Relaxed structures from a DFT study of these cases:
- the reaction NH2* + EtSH → SEt* + NH3 (EtSH = ethanethiol) on amorphous Si3N4 with 4.3 NH2 and 4.3 NH per nm²
- the reaction EtSH → SEt* + H* (by S-H scission, opening one of the surface's Si-N bonds; EtSH = ethanethiol) on amorphous Si3N4 with 4.3 NH2 and 4.3 NH per nm²
- ethanethiol adsorbed on amorphous Si3N4 with 4.3 NH2 and 4.3 NH per nm²

They can include metastable forms and reference structures, such as a clean host or a free molecule. Learned potentials proposed many of the starting structures, and made any amorphous part.

A slab (C2H34N46SSi31), relaxed in r2SCAN+rVV10 with the first 39 atoms held:
114
Lattice="10.7284 0 0 0.5929 10.8538 0 0 0 27.5" pbc="T T F"
H 2.188 4.547 6
H 5.754 2.33 6.18
H 10.494 4.26 6.169
H 3.997 7.335 6.398
H 6.981 8.052 6.418
H 3.483 2.948 6.589
H 6.258 10.457 6.727
H 5.228 4.858 6.786
Si 1.007 4.578 6.898
H 1.956 8.568 7.009
H 10.335 1.802 7.178
N 3.734 6.919 7.282
Si 5.192 1.868 7.478
N 3.711 2.662 7.536
N 8.811 6.255 7.483
H 2.967 10.382 7.474
N 5.474 0.144 7.553
H 8.732 0.884 7.606
H 11.187 8.916 7.608
N 0.959 6.191 7.706
Si 7.428 7.49 7.714
N 8.138 0.096 7.828
Si 4.791 5.75 7.882
Si 2.231 7.385 7.867
N 10.335 8.554 8.019
N 1.193 3.546 8.276
Si 10.277 6.88 8.401
N 3.258 10.443 8.433
Si 10.619 2.415 8.501
N 6.178 6.616 8.522
Si 6.696 0.455 8.708
N 6.376 2.136 8.84
Si 2.89 3.427 8.774
Si 9.291 9.658 8.783
Si 8.696 4.95 8.914
N 7.897 8.588 8.904
N 9.094 3.269 8.985
N 3.942 4.813 9.137
N 2.371 7.853 9.543
Si 2.263 0.795 9.617
N 0.542 1.141 9.563
Si 3.486 9.261 9.63
Si 7.494 3.03 9.84
N 9.802 5.962 9.787
N 7.275 4.742 9.893
N 3.079 2.263 9.999
N 4.979 8.627 9.998
Si 6.637 8.919 10.038
Si 6.423 6.201 10.216
N 7.101 10.531 10.342
N 9.644 10.528 10.312
Si 3.92 5.096 10.821
N 3.425 10.558 10.809
Si 10.524 0.271 10.896
Si 1.965 7.07 11.1
N 7.026 7.594 11.106
N 5.009 6.284 11.24
N 2.295 5.345 11.269
Si 10.034 5.746 11.449
N 7.781 2.462 11.462
Si 8.425 10.338 11.506
Si 3.658 2.448 11.623
N 4.635 3.795 11.606
Si 4.708 7.943 11.617
N 0.964 9.683 11.604
N 10.523 4.11 11.82
N 11.112 7.052 11.761
N 3.034 7.995 12.139
N 4.739 1.265 12.24
N 10.479 1.358 12.271
Si 9.424 2.773 12.278
Si 4.376 10.704 12.267
Si 1.456 4.254 12.37
Si 10.637 8.577 12.416
N 8.964 8.863 12.358
Si 6.447 1.771 12.55
H 5.063 4.054 12.488
N 8.73 6.029 12.516
Si 7.919 7.514 12.547
N 2.226 2.701 12.583
N 5.25 9.275 12.599
Si 2.143 9.372 12.832
N 7.381 0.383 12.893
Si 1.266 1.403 13.227
H 8.572 5.319 13.224
N 2.938 10.836 13.317
H 5.81 9.126 13.433
H 7.87 10.677 13.727
N 6.195 2.805 13.885
N 8.992 3.224 13.898
N 1.567 4.985 13.945
N 0.858 8.817 13.871
H 1.152 5.907 14.016
N 7.047 7.666 14.036
H 6.811 3.553 14.157
H 6.381 6.925 14.254
H 8.466 2.526 14.41
H 5.311 2.806 14.365
H 9.834 3.41 14.434
H 3.457 5.218 14.591
H 0.96 8.159 14.63
H 1.247 4.397 14.706
H 3.617 7.73 14.732
N 0.782 1.852 14.829
H 7.649 7.801 14.839
H 10.731 1.308 15.179
S 4.555 5.613 15.313
H 1.539 1.768 15.497
C 3.897 7.276 15.684
H 4.741 7.845 16.077
H 1.917 6.655 16.29
C 2.74 7.267 16.665
H 2.368 8.284 16.823
H 3.043 6.854 17.627

A slab (C2H34N46SSi31), relaxed in r2SCAN+rVV10 with the first 39 atoms held:
114
Lattice="10.7284 0 0 0.5929 10.8538 0 0 0 27.5" pbc="T T F"
H 2.188 4.547 6
H 5.754 2.33 6.18
H 10.494 4.26 6.169
H 3.997 7.335 6.398
H 6.981 8.052 6.418
H 3.483 2.948 6.589
H 6.258 10.457 6.727
H 5.228 4.858 6.786
Si 1.007 4.578 6.898
H 1.956 8.568 7.009
H 10.335 1.802 7.178
N 3.734 6.919 7.282
Si 5.192 1.868 7.478
N 3.711 2.662 7.536
N 8.811 6.255 7.483
H 2.967 10.382 7.474
N 5.474 0.144 7.553
H 8.732 0.884 7.606
H 11.187 8.916 7.608
N 0.959 6.191 7.706
Si 7.428 7.49 7.714
N 8.138 0.096 7.828
Si 4.791 5.75 7.882
Si 2.231 7.385 7.867
N 10.335 8.554 8.019
N 1.193 3.546 8.276
Si 10.277 6.88 8.401
N 3.258 10.443 8.433
Si 10.619 2.415 8.501
N 6.178 6.616 8.522
Si 6.696 0.455 8.708
N 6.376 2.136 8.84
Si 2.89 3.427 8.774
Si 9.291 9.658 8.783
Si 8.696 4.95 8.914
N 7.897 8.588 8.904
N 9.094 3.269 8.985
N 3.942 4.813 9.137
N 2.371 7.853 9.543
Si 2.264 0.795 9.617
N 0.543 1.141 9.561
Si 3.484 9.26 9.628
Si 7.495 3.03 9.841
N 9.798 5.965 9.788
N 7.275 4.743 9.894
N 3.08 2.261 9.998
N 4.979 8.623 9.987
Si 6.634 8.923 10.032
Si 6.419 6.2 10.217
N 7.101 10.533 10.342
N 9.645 10.531 10.307
Si 3.914 5.091 10.821
N 3.428 10.557 10.808
Si 10.524 0.274 10.894
Si 1.969 7.064 11.097
N 7 7.606 11.12
N 5.006 6.277 11.243
N 2.29 5.341 11.263
Si 10.039 5.745 11.449
N 7.783 2.46 11.461
Si 8.429 10.34 11.502
Si 3.651 2.445 11.626
N 4.632 3.79 11.603
Si 4.725 7.942 11.61
N 0.967 9.685 11.597
N 10.526 4.113 11.82
N 0.389 7.051 11.758
N 3.043 7.996 12.135
N 4.74 1.266 12.243
N 10.474 1.357 12.269
Si 9.43 2.778 12.275
N 8.972 8.86 12.34
Si 4.375 10.706 12.267
Si 1.461 4.259 12.393
Si 10.644 8.575 12.408
Si 6.448 1.771 12.549
H 5.066 4.043 12.482
N 8.728 6.034 12.512
Si 7.923 7.519 12.547
N 2.219 2.692 12.582
N 5.235 9.273 12.61
Si 2.144 9.373 12.824
N 7.377 0.378 12.891
Si 1.261 1.397 13.229
H 8.568 5.324 13.22
H 5.939 9.183 13.335
N 2.939 10.834 13.314
H 7.892 10.681 13.734
N 6.203 2.818 13.876
N 9.003 3.229 13.898
N 0.863 8.811 13.864
N 1.596 4.963 13.953
N 7.076 7.719 14.041
H 1.226 5.887 14.116
H 6.857 3.528 14.16
H 6.298 7.114 14.293
H 3.429 7.199 14.302
H 8.523 2.512 14.43
H 5.318 2.844 14.355
H 9.842 3.474 14.415
H 0.977 8.134 14.605
N 0.772 1.806 14.837
H 1.46 4.363 14.754
H 7.68 7.822 14.846
H 10.682 1.299 15.151
H 4.74 9.119 15.211
H 1.507 1.657 15.518
S 3.911 6.89 15.526
H 2.39 9.523 15.972
C 4.338 8.583 16.071
C 3.182 9.34 16.7
H 5.151 8.45 16.788
H 3.527 10.311 17.066
H 2.761 8.786 17.54

A slab (C2H34N46SSi31), relaxed in r2SCAN+rVV10 with the first 39 atoms held:
114
Lattice="10.7284 0 0 0.5929 10.8538 0 0 0 27.5" pbc="T T F"
H 2.188 4.547 6
H 5.754 2.33 6.18
H 10.494 4.26 6.169
H 3.997 7.335 6.398
H 6.981 8.052 6.418
H 3.483 2.948 6.589
H 6.258 10.457 6.727
H 5.228 4.858 6.786
Si 1.007 4.578 6.898
H 1.956 8.568 7.009
H 10.335 1.802 7.178
N 3.734 6.919 7.282
Si 5.192 1.868 7.478
N 3.711 2.662 7.536
N 8.811 6.255 7.483
H 2.967 10.382 7.474
N 5.474 0.144 7.553
H 8.732 0.884 7.606
H 11.187 8.916 7.608
N 0.959 6.191 7.706
Si 7.428 7.49 7.714
N 8.138 0.096 7.828
Si 4.791 5.75 7.882
Si 2.231 7.385 7.867
N 10.335 8.554 8.019
N 1.193 3.546 8.276
Si 10.277 6.88 8.401
N 3.258 10.443 8.433
Si 10.619 2.415 8.501
N 6.178 6.616 8.522
Si 6.696 0.455 8.708
N 6.376 2.136 8.84
Si 2.89 3.427 8.774
Si 9.291 9.658 8.783
Si 8.696 4.95 8.914
N 7.897 8.588 8.904
N 9.094 3.269 8.985
N 3.942 4.813 9.137
N 2.371 7.853 9.543
Si 2.26 0.794 9.616
N 0.538 1.133 9.556
Si 3.487 9.261 9.629
Si 7.498 3.028 9.834
N 9.802 5.961 9.786
N 7.274 4.74 9.892
N 3.068 2.264 10.003
N 4.98 8.625 10.001
Si 6.639 8.916 10.04
Si 6.424 6.199 10.216
N 7.101 10.531 10.344
N 9.644 10.516 10.315
Si 3.919 5.098 10.825
N 3.428 10.559 10.808
Si 10.525 0.263 10.892
Si 1.963 7.072 11.101
N 7.039 7.588 11.098
N 5.013 6.284 11.25
N 2.295 5.349 11.275
N 7.794 2.451 11.447
Si 10.038 5.742 11.447
Si 8.423 10.34 11.51
Si 3.651 2.449 11.627
N 4.625 3.794 11.6
Si 4.7 7.945 11.617
N 0.967 9.679 11.608
N 10.529 4.108 11.815
N 11.108 7.056 11.757
N 3.033 7.993 12.145
N 4.74 1.271 12.246
N 10.482 1.352 12.259
Si 9.435 2.768 12.263
Si 4.378 10.708 12.265
Si 1.458 4.262 12.387
Si 10.636 8.578 12.419
N 8.959 8.864 12.373
Si 6.453 1.78 12.535
H 5.106 3.999 12.472
N 8.731 6.023 12.514
Si 7.922 7.508 12.542
N 2.223 2.7 12.6
N 5.261 9.278 12.588
Si 2.144 9.369 12.839
N 7.38 0.39 12.898
Si 1.26 1.394 13.231
H 8.595 5.323 13.236
N 2.942 10.834 13.318
H 5.77 9.121 13.452
H 7.841 10.671 13.719
N 6.226 2.921 13.781
N 9.016 3.201 13.897
N 0.855 8.819 13.874
N 1.566 4.994 13.952
H 1.26 5.958 14.001
N 7.036 7.64 14.031
H 6.992 3.508 14.077
H 6.384 6.893 14.239
H 8.547 2.452 14.395
H 9.877 3.371 14.409
H 5.519 2.792 14.493
H 4.283 5.603 14.592
H 0.953 8.166 14.637
H 1.167 4.458 14.713
N 0.728 1.819 14.818
H 7.622 7.783 14.844
H 3.228 3.249 14.851
H 10.7 1.233 15.151
H 1.457 1.83 15.524
C 4.638 5.658 15.624
H 5.662 5.279 15.669
H 4.637 6.709 15.926
S 3.686 3.077 16.112
C 3.73 4.85 16.531
H 2.71 5.233 16.499
H 4.068 4.882 17.568

A slab (C2H34N46SSi31), relaxed in r2SCAN+rVV10 with the first 39 atoms held:
114
Lattice="10.7284 0 0 0.5929 10.8538 0 0 0 27.5" pbc="T T F"
H 2.188 4.547 6
H 5.754 2.33 6.18
H 10.494 4.26 6.169
H 3.997 7.335 6.398
H 6.981 8.052 6.418
H 3.483 2.948 6.589
H 6.258 10.457 6.727
H 5.228 4.858 6.786
Si 1.007 4.578 6.898
H 1.956 8.568 7.009
H 10.335 1.802 7.178
N 3.734 6.919 7.282
Si 5.192 1.868 7.478
N 3.711 2.662 7.536
N 8.811 6.255 7.483
H 2.967 10.382 7.474
N 5.474 0.144 7.553
H 8.732 0.884 7.606
H 11.187 8.916 7.608
N 0.959 6.191 7.706
Si 7.428 7.49 7.714
N 8.138 0.096 7.828
Si 4.791 5.75 7.882
Si 2.231 7.385 7.867
N 10.335 8.554 8.019
N 1.193 3.546 8.276
Si 10.277 6.88 8.401
N 3.258 10.443 8.433
Si 10.619 2.415 8.501
N 6.178 6.616 8.522
Si 6.696 0.455 8.708
N 6.376 2.136 8.84
Si 2.89 3.427 8.774
Si 9.291 9.658 8.783
Si 8.696 4.95 8.914
N 7.897 8.588 8.904
N 9.094 3.269 8.985
N 3.942 4.813 9.137
N 2.371 7.853 9.543
Si 2.264 0.795 9.617
N 0.542 1.141 9.562
Si 3.486 9.261 9.63
Si 7.494 3.03 9.84
N 9.801 5.962 9.787
N 7.275 4.742 9.893
N 3.08 2.263 9.999
N 4.979 8.627 9.999
Si 6.636 8.919 10.038
Si 6.422 6.201 10.217
N 7.101 10.531 10.342
N 9.645 10.529 10.31
Si 3.92 5.095 10.821
N 3.427 10.559 10.81
Si 10.525 0.271 10.896
Si 1.966 7.069 11.099
N 7.023 7.595 11.107
N 5.008 6.283 11.24
N 2.294 5.344 11.268
Si 10.034 5.746 11.448
N 7.782 2.461 11.461
Si 8.426 10.339 11.504
Si 3.658 2.447 11.623
N 4.635 3.794 11.604
Si 4.709 7.941 11.619
N 0.965 9.683 11.603
N 10.522 4.11 11.819
N 0.385 7.051 11.759
N 3.034 7.994 12.139
N 4.74 1.265 12.241
N 10.478 1.358 12.27
Si 9.424 2.773 12.276
Si 4.376 10.704 12.268
Si 1.456 4.253 12.37
Si 10.639 8.577 12.413
N 8.966 8.863 12.352
H 5.075 4.046 12.482
N 8.731 6.031 12.516
Si 7.921 7.516 12.546
Si 6.447 1.77 12.55
N 2.225 2.699 12.582
N 5.247 9.273 12.604
Si 2.143 9.37 12.832
N 7.382 0.382 12.893
Si 1.266 1.402 13.226
H 8.568 5.319 13.222
N 2.937 10.835 13.317
H 5.824 9.131 13.428
H 7.871 10.673 13.725
N 6.193 2.815 13.876
N 8.993 3.22 13.898
N 1.57 4.98 13.945
N 0.857 8.816 13.869
H 1.16 5.902 14.029
N 7.058 7.679 14.038
H 6.83 3.535 14.173
H 6.379 6.952 14.264
H 8.481 2.51 14.41
H 5.324 2.795 14.384
H 9.836 3.413 14.431
H 3.507 5.22 14.507
H 0.964 8.149 14.62
H 1.268 4.386 14.709
N 0.783 1.853 14.829
H 3.661 7.816 14.827
H 7.671 7.8 14.835
H 10.731 1.311 15.181
S 4.555 5.635 15.284
H 1.541 1.77 15.496
C 3.774 7.225 15.738
H 2.782 7.007 16.137
H 5.599 8.205 16.354
C 4.615 7.964 16.761
H 4.129 8.902 17.035
H 4.753 7.369 17.665

A slab (H28N46Si31), relaxed in r2SCAN+rVV10 with the first 39 atoms held:
105
Lattice="10.7284 0 0 0.5929 10.8538 0 0 0 27.5" pbc="T T F"
H 2.188 4.547 6
H 5.754 2.33 6.18
H 10.494 4.26 6.169
H 3.997 7.335 6.398
H 6.981 8.052 6.418
H 3.483 2.948 6.589
H 6.258 10.457 6.727
H 5.228 4.858 6.786
Si 1.007 4.578 6.898
H 1.956 8.568 7.009
H 10.335 1.802 7.178
N 3.734 6.919 7.282
Si 5.192 1.868 7.478
N 3.711 2.662 7.536
N 8.811 6.255 7.483
H 2.967 10.382 7.474
N 5.474 0.144 7.553
H 8.732 0.884 7.606
H 11.187 8.916 7.608
N 0.959 6.191 7.706
Si 7.428 7.49 7.714
N 8.138 0.096 7.828
Si 4.791 5.75 7.882
Si 2.231 7.385 7.867
N 10.335 8.554 8.019
N 1.193 3.546 8.276
Si 10.277 6.88 8.401
N 3.258 10.443 8.433
Si 10.619 2.415 8.501
N 6.178 6.616 8.522
Si 6.696 0.455 8.708
N 6.376 2.136 8.84
Si 2.89 3.427 8.774
Si 9.291 9.658 8.783
Si 8.696 4.95 8.914
N 7.897 8.588 8.904
N 9.094 3.269 8.985
N 3.942 4.813 9.137
N 2.371 7.853 9.543
Si 2.262 0.796 9.616
N 0.54 1.134 9.554
Si 3.483 9.262 9.631
Si 7.498 3.028 9.838
N 9.795 5.968 9.783
N 7.276 4.74 9.896
N 3.073 2.264 10.003
N 4.979 8.627 10
Si 6.638 8.919 10.039
Si 6.425 6.2 10.216
N 7.101 10.532 10.346
N 9.645 10.517 10.317
Si 3.919 5.09 10.826
N 3.426 10.563 10.811
Si 10.533 0.257 10.89
Si 1.964 7.059 11.095
N 7.035 7.593 11.101
N 5.013 6.28 11.247
N 2.294 5.335 11.278
Si 10.033 5.749 11.439
N 7.791 2.455 11.458
Si 8.425 10.342 11.512
Si 3.641 2.448 11.634
N 4.628 3.788 11.608
Si 4.699 7.941 11.612
N 0.971 9.667 11.593
N 11.11 7.057 11.744
N 10.512 4.114 11.788
N 3.034 7.982 12.134
N 4.73 1.269 12.261
N 10.488 1.351 12.257
Si 9.446 2.763 12.264
Si 4.37 10.701 12.271
Si 1.427 4.247 12.385
Si 10.636 8.569 12.423
N 8.96 8.869 12.389
Si 6.45 1.775 12.544
H 5.103 4.007 12.479
N 8.734 6.034 12.515
Si 7.916 7.514 12.546
N 2.207 2.697 12.595
N 5.257 9.273 12.59
Si 2.14 9.338 12.839
N 7.383 0.39 12.902
H 8.537 5.32 13.204
Si 1.262 1.373 13.254
N 2.929 10.805 13.328
H 5.754 9.115 13.46
H 7.843 10.668 13.721
N 6.224 2.9 13.818
N 9.094 3.201 13.914
N 0.892 8.663 13.887
N 1.31 4.882 13.997
N 7.022 7.626 14.035
H 1.079 5.869 14.073
H 7.046 3.354 14.196
H 6.35 6.888 14.21
H 9.845 3.772 14.295
H 8.915 2.422 14.537
H 5.508 2.711 14.502
H 2.122 4.701 14.573
H 0.599 9.278 14.638
N 0.809 1.534 14.905
H 7.615 7.711 14.851
H 0.426 2.41 15.225
H 1.536 1.228 15.537

A slab (C2H34N46SSi31), relaxed in r2SCAN+rVV10 with the first 39 atoms held:
114
Lattice="10.7284 0 0 0.5929 10.8538 0 0 0 27.5" pbc="T T F"
H 2.188 4.547 6
H 5.754 2.33 6.18
H 10.494 4.26 6.169
H 3.997 7.335 6.398
H 6.981 8.052 6.418
H 3.483 2.948 6.589
H 6.258 10.457 6.727
H 5.228 4.858 6.786
Si 1.007 4.578 6.898
H 1.956 8.568 7.009
H 10.335 1.802 7.178
N 3.734 6.919 7.282
Si 5.192 1.868 7.478
N 3.711 2.662 7.536
N 8.811 6.255 7.483
H 2.967 10.382 7.474
N 5.474 0.144 7.553
H 8.732 0.884 7.606
H 11.187 8.916 7.608
N 0.959 6.191 7.706
Si 7.428 7.49 7.714
N 8.138 0.096 7.828
Si 4.791 5.75 7.882
Si 2.231 7.385 7.867
N 10.335 8.554 8.019
N 1.193 3.546 8.276
Si 10.277 6.88 8.401
N 3.258 10.443 8.433
Si 10.619 2.415 8.501
N 6.178 6.616 8.522
Si 6.696 0.455 8.708
N 6.376 2.136 8.84
Si 2.89 3.427 8.774
Si 9.291 9.658 8.783
Si 8.696 4.95 8.914
N 7.897 8.588 8.904
N 9.094 3.269 8.985
N 3.942 4.813 9.137
N 2.371 7.853 9.543
Si 2.23 0.799 9.611
N 0.52 1.115 9.602
Si 3.461 9.267 9.633
Si 7.501 3.029 9.831
N 9.799 5.986 9.79
N 7.27 4.739 9.88
N 3.069 2.257 9.993
N 4.977 8.684 9.969
Si 6.635 8.937 10.014
Si 6.4 6.185 10.204
N 7.144 10.541 10.321
N 9.745 10.422 10.362
Si 3.89 5.105 10.818
N 3.333 10.552 10.825
Si 10.576 0.205 11.045
Si 1.948 7.096 11.121
N 6.922 7.61 11.101
N 4.983 6.285 11.212
N 2.275 5.37 11.288
N 7.817 2.456 11.443
Si 10.016 5.77 11.451
Si 8.438 10.323 11.493
Si 3.658 2.475 11.609
N 4.637 3.815 11.58
Si 4.762 7.955 11.57
N 10.507 4.144 11.804
N 11.104 7.073 11.831
N 3.07 8.019 12.064
N 4.771 1.289 12.174
N 0.875 9.676 12.183
Si 4.39 10.748 12.228
N 10.531 1.407 12.291
Si 9.457 2.789 12.267
N 8.838 8.837 12.288
Si 1.424 4.276 12.393
N 8.644 6.012 12.439
Si 6.479 1.78 12.516
H 5.106 4.03 12.456
Si 7.824 7.495 12.534
N 2.244 2.755 12.584
Si 10.464 8.466 12.638
N 5.256 9.312 12.568
N 7.415 0.396 12.882
Si 2.361 9.329 13.011
H 8.528 5.349 13.196
N 2.425 0.072 13.319
Si 1.316 1.439 13.267
H 5.682 9.161 13.476
H 7.801 10.648 13.668
N 6.217 2.893 13.792
N 9.068 3.21 13.914
N 1.267 4.858 14.019
N 6.942 7.565 14.026
H 0.856 5.779 14.12
H 6.155 6.936 14.138
H 7.023 3.357 14.192
H 9.815 3.773 14.313
N 10.278 8.121 14.327
H 8.893 2.417 14.521
H 5.477 2.707 14.45
H 2.115 4.837 14.572
H 7.556 7.446 14.824
H 9.784 8.851 14.826
N 0.873 1.645 14.918
H 11.1 7.859 14.857
S 2.635 8.279 14.884
H 0.469 2.538 15.164
H 1.653 1.47 15.539
H 1.441 10.159 15.811
H 3.883 10.762 15.924
C 2.185 9.467 16.204
C 3.4 10.21 16.732
H 1.713 8.881 16.996
H 4.133 9.517 17.148
H 2.517 0.058 17.521

A slab (H28N46Si31), relaxed in r2SCAN+rVV10 with the first 39 atoms held:
105
Lattice="10.7284 0 0 0.5929 10.8538 0 0 0 27.5" pbc="T T F"
H 2.188 4.547 6
H 5.754 2.33 6.18
H 10.494 4.261 6.169
H 3.997 7.335 6.398
H 6.981 8.052 6.417
H 3.483 2.948 6.589
H 6.258 10.457 6.727
H 5.228 4.859 6.786
Si 1.007 4.577 6.898
H 1.956 8.568 7.009
H 10.335 1.802 7.178
N 3.734 6.919 7.282
Si 5.192 1.868 7.478
N 3.711 2.662 7.536
N 8.811 6.255 7.483
H 2.967 10.382 7.474
N 5.474 0.144 7.553
H 8.732 0.884 7.605
H 11.187 8.916 7.608
N 0.959 6.191 7.706
Si 7.428 7.49 7.714
N 8.138 0.096 7.828
Si 4.791 5.75 7.882
Si 2.231 7.385 7.867
N 10.335 8.554 8.019
N 1.193 3.546 8.275
Si 10.277 6.88 8.401
N 3.258 10.443 8.433
Si 10.619 2.415 8.501
N 6.178 6.616 8.522
Si 6.697 0.455 8.707
N 6.376 2.136 8.839
Si 2.889 3.427 8.774
Si 9.291 9.658 8.783
Si 8.696 4.95 8.914
N 7.897 8.588 8.904
N 9.094 3.269 8.985
N 3.942 4.813 9.137
N 2.371 7.853 9.543
Si 2.262 0.796 9.617
N 0.541 1.138 9.56
Si 3.485 9.262 9.629
Si 7.499 3.027 9.84
N 9.797 5.968 9.784
N 7.277 4.74 9.897
N 3.079 2.261 9.997
N 4.979 8.625 9.998
Si 6.638 8.918 10.039
Si 6.423 6.199 10.215
N 7.103 10.531 10.344
N 9.649 10.524 10.317
Si 3.923 5.091 10.825
N 3.427 10.559 10.807
Si 10.533 0.268 10.904
Si 1.963 7.063 11.103
N 7.035 7.588 11.097
N 5.012 6.283 11.249
N 2.299 5.338 11.285
Si 10.027 5.745 11.441
N 7.796 2.451 11.458
Si 8.427 10.34 11.508
Si 3.658 2.45 11.622
N 4.645 3.788 11.593
Si 4.699 7.944 11.612
N 0.963 9.671 11.605
N 10.509 4.111 11.793
N 11.107 7.046 11.761
N 3.033 7.985 12.144
N 4.74 1.268 12.246
N 10.508 1.353 12.277
Si 9.449 2.753 12.274
Si 4.374 10.704 12.267
Si 1.428 4.24 12.37
Si 10.635 8.572 12.42
N 8.958 8.861 12.371
Si 6.455 1.771 12.543
H 5.113 4.003 12.47
N 8.733 6.032 12.523
Si 7.915 7.513 12.542
N 2.227 2.711 12.578
N 5.262 9.276 12.583
Si 2.14 9.36 12.834
N 7.39 0.387 12.901
H 8.514 5.302 13.19
Si 1.308 1.402 13.276
N 2.939 10.813 13.316
H 5.755 9.117 13.455
H 7.855 10.665 13.721
N 6.213 2.891 13.818
N 9.062 3.203 13.913
N 0.857 8.804 13.873
N 1.299 4.841 14.001
N 7.025 7.637 14.032
H 0.959 5.794 14.069
H 7.024 3.356 14.206
H 6.375 6.887 14.237
H 9.845 3.715 14.311
H 8.867 2.412 14.517
H 5.483 2.7 14.488
H 2.154 4.766 14.54
H 0.968 8.127 14.614
H 7.611 7.782 14.844
N 1.025 1.763 14.919
H 0.746 2.693 15.187
H 0.635 1.051 15.517

A slab (C2H31N45SSi31), relaxed in r2SCAN+rVV10 with the first 39 atoms held:
110
Lattice="10.7284 0 0 0.5929 10.8538 0 0 0 27.5" pbc="T T F"
H 2.188 4.547 6
H 5.754 2.33 6.18
H 10.494 4.261 6.169
H 3.997 7.335 6.398
H 6.981 8.052 6.417
H 3.483 2.948 6.589
H 6.258 10.457 6.727
H 5.228 4.859 6.786
Si 1.007 4.577 6.898
H 1.956 8.568 7.009
H 10.335 1.802 7.178
N 3.734 6.919 7.282
Si 5.192 1.868 7.478
N 3.711 2.662 7.536
N 8.811 6.255 7.483
H 2.967 10.382 7.474
N 5.474 0.144 7.553
H 8.732 0.884 7.605
H 11.187 8.916 7.608
N 0.959 6.191 7.706
Si 7.428 7.49 7.714
N 8.138 0.096 7.828
Si 4.791 5.75 7.882
Si 2.231 7.385 7.867
N 10.335 8.554 8.019
N 1.193 3.546 8.275
Si 10.277 6.88 8.401
N 3.258 10.443 8.433
Si 10.619 2.415 8.501
N 6.178 6.616 8.522
Si 6.697 0.455 8.707
N 6.376 2.136 8.839
Si 2.889 3.427 8.774
Si 9.291 9.658 8.783
Si 8.696 4.95 8.914
N 7.897 8.588 8.904
N 9.094 3.269 8.985
N 3.942 4.813 9.137
N 2.371 7.853 9.543
Si 2.261 0.795 9.617
N 0.539 1.134 9.56
Si 3.486 9.26 9.628
Si 7.499 3.029 9.838
N 9.795 5.969 9.783
N 7.273 4.739 9.89
N 3.071 2.264 10.005
N 4.98 8.624 9.997
Si 6.638 8.918 10.038
Si 6.424 6.198 10.215
N 7.101 10.532 10.346
N 9.645 10.517 10.316
Si 3.917 5.093 10.825
N 3.43 10.558 10.807
Si 10.525 0.263 10.897
Si 1.963 7.063 11.098
N 7.031 7.592 11.1
N 5.013 6.279 11.246
N 2.29 5.34 11.266
Si 10.034 5.744 11.439
N 7.794 2.461 11.458
Si 8.424 10.335 11.512
Si 3.642 2.449 11.636
N 4.619 3.793 11.613
Si 4.706 7.94 11.613
N 0.964 9.677 11.612
N 10.524 4.111 11.784
N 11.109 7.049 11.756
N 3.037 7.985 12.141
N 4.738 1.274 12.259
N 10.482 1.357 12.266
Si 9.445 2.778 12.268
Si 4.383 10.704 12.26
Si 1.441 4.256 12.384
Si 10.637 8.569 12.425
N 8.96 8.86 12.374
Si 6.459 1.78 12.545
H 5.095 4.01 12.485
N 8.719 6.018 12.5
Si 7.92 7.507 12.541
N 2.203 2.693 12.598
N 5.259 9.275 12.589
Si 2.144 9.354 12.837
N 7.383 0.387 12.896
Si 1.26 1.371 13.241
H 8.588 5.334 13.235
N 2.942 10.822 13.309
H 5.781 9.12 13.444
H 7.907 10.696 13.743
N 6.238 2.911 13.812
N 9.089 3.225 13.911
N 0.867 8.793 13.871
N 1.39 4.948 13.965
H 1.461 5.952 14.04
N 7.039 7.631 14.035
H 7.054 3.397 14.162
H 9.87 3.73 14.326
H 6.418 6.864 14.263
H 8.85 2.46 14.53
H 5.536 2.733 14.513
H 0.948 8.143 14.638
H 1.915 4.482 14.689
H 7.62 7.822 14.841
H 3.691 1.746 14.981
S 0.661 1.669 15.289
H 2.816 10.801 15.876
C 3.375 1.769 16.026
C 2.092 0.98 16.198
H 3.243 2.811 16.324
H 4.173 1.336 16.636
H 1.767 0.981 17.24
